Relaxed structures: monolayer MoSSe (S side down) on Pt3Sn(111)

The learned potential PET-MAD placed the sheet on the contact. DFT then relaxed the sheet and the contact's outer planes.

The sheet on a slab of the contact (Mo3Pt12S3Se3Sn4), relaxed in r2SCAN+rVV10:
25
Lattice="0 5.6061 0 -4.855 -2.803 0 0 0 27.017" pbc="T T F"
Sn 0 2.803 7.034
Pt -2.427 -1.401 7.268
Pt 0 0 7.268
Pt -2.427 1.402 7.268
Sn -1.618 0 9.482
Pt -4.046 -1.401 9.589
Pt -4.046 1.401 9.589
Pt -1.618 2.803 9.589
Pt -3.237 0 11.881
Pt -0.809 1.401 11.881
Pt -0.809 4.205 11.881
Sn -3.237 2.803 12.043
Sn -4.853 0.002 14.092
Pt -2.597 -1.288 14.364
Pt -2.244 1.495 14.365
Pt -0.009 5.404 14.364
S -3.161 -0.975 16.798
S -1.691 1.824 16.798
S -0.002 4.757 16.798
Mo -4.854 0 18.286
Mo -3.236 2.803 18.345
Mo -1.618 0 18.363
Se -3.26 -0.927 20.027
Se -4.848 1.844 20.027
Se -1.599 1.886 20.027

The sheet on a slab of the contact (Mo3Pt15S3Se3Sn5), relaxed in r2SCAN+rVV10:
29
Lattice="0 5.6061 0 -4.855 -2.803 0 0 0 29.4041" pbc="T T F"
Sn -3.237 2.803 7.025
Pt -3.237 0 7.31
Pt -0.809 1.401 7.31
Pt -0.809 4.205 7.31
Pt -2.427 -1.401 9.617
Pt 0 0 9.617
Pt -2.427 1.402 9.617
Sn 0 2.803 9.558
Pt -4.046 -1.401 11.946
Sn -1.618 0 11.898
Pt -4.046 1.401 11.946
Pt -1.618 2.803 11.946
Pt -3.237 0 14.251
Pt -0.809 1.401 14.251
Pt -0.809 4.205 14.251
Sn -3.237 2.803 14.44
Sn -4.853 0.002 16.479
Pt -2.595 -1.289 16.738
Pt -2.245 1.495 16.739
Pt -0.009 5.406 16.737
S -3.163 -0.974 19.188
S -1.69 1.824 19.187
S -0.003 4.756 19.188
Mo -3.237 2.803 20.734
Mo -0.001 2.803 20.677
Mo -1.619 0 20.753
Se -3.26 -0.928 22.418
Se -4.849 1.846 22.418
Se -1.602 1.886 22.418
